Relaxed structures: In2Se3-tet on SnS

In the stack, the two sheets are strained by up to about 3% to share a cell.

The stack (In24S20Se36Sn20), relaxed in r2SCAN+rVV10:
100
Lattice="11.9351 0 0 -4.1585 14.3154 0 0 0 27.0938" pbc="T T F"
Sn -0.067 2.76 7
Sn 5.911 2.754 6.993
Sn 2.688 5.623 7.01
Sn 8.653 5.622 7.009
Sn -0.531 8.482 7.01
Sn 5.432 8.483 7.007
Sn 2.222 11.342 6.984
Sn 8.177 11.343 7.004
Sn -1 14.206 6.997
Sn 4.962 14.209 6.976
S 5.791 0.11 7.429
S 11.764 0.106 7.35
S 2.571 2.974 7.4
S 8.543 2.975 7.428
S -0.643 5.84 7.432
S 5.324 5.837 7.439
S 2.102 8.703 7.442
S 8.071 8.692 7.41
S -1.117 11.558 7.396
S 4.859 11.56 7.395
S 2.809 0.096 9.542
S 8.788 0.106 9.521
S 5.569 2.968 9.535
S 1.89 11.563 9.525
S -0.413 2.964 9.556
S 2.338 5.832 9.564
S 8.31 5.839 9.56
S -0.876 8.703 9.559
S 5.091 8.7 9.558
S 7.832 11.553 9.556
Sn 2.932 2.741 9.932
Sn -0.748 11.363 9.932
Sn 5.176 11.356 9.941
Sn -4.01 14.215 9.892
Sn 8.879 2.748 9.966
Sn -0.304 5.611 9.969
Sn 5.679 5.614 9.978
Sn 2.452 8.477 9.983
Sn 8.412 8.507 9.951
Sn 1.999 14.204 9.962
Se 4.271 0.164 13.343
Se 8.269 0.16 13.337
Se 6.228 3.733 13.337
Se 10.219 3.743 13.35
Se 0.221 7.326 13.347
Se 4.191 7.323 13.338
Se 2.161 10.9 13.335
Se 0.318 0.159 13.4
Se 2.241 3.754 13.37
Se 8.176 7.293 13.361
Se -1.831 10.881 13.369
Se 6.153 10.889 13.365
In 2.305 1.401 14.603
In 6.269 1.38 14.572
In 10.241 1.395 14.588
In 8.214 4.947 14.585
In 0.255 4.982 14.596
In 4.243 4.975 14.578
In -1.773 8.531 14.592
In 6.181 8.534 14.582
In 2.204 8.552 14.581
In 0.17 12.122 14.576
In 4.143 12.124 14.575
In 8.129 12.114 14.609
Se 2.282 1.362 17.115
Se 6.258 1.353 17.09
Se 10.234 1.357 17.102
Se 0.241 4.94 17.11
Se 4.227 4.936 17.095
Se 8.203 4.925 17.101
Se -1.789 8.507 17.106
Se 2.19 8.516 17.098
Se 6.169 8.507 17.098
Se 0.155 12.092 17.093
Se 4.135 12.092 17.092
Se 8.112 12.09 17.12
In 0.275 2.541 18.783
In 4.254 2.541 18.778
In 8.233 2.541 18.779
In -1.757 6.118 18.783
In 2.218 6.118 18.78
In 6.197 6.119 18.776
In 0.187 9.696 18.782
In 4.162 9.695 18.777
In 8.143 9.699 18.779
In -1.848 13.278 18.781
In 2.13 13.277 18.778
In 6.107 13.275 18.78
Se 0.312 0.181 20.086
Se 4.294 0.178 20.084
Se 8.271 0.179 20.082
Se 2.258 3.761 20.086
Se 6.235 3.757 20.082
Se 10.215 3.757 20.088
Se 0.226 7.338 20.088
Se 4.201 7.336 20.083
Se 8.179 7.336 20.082
Se -1.809 10.915 20.084
Se 2.169 10.917 20.082
Se 6.142 10.913 20.083
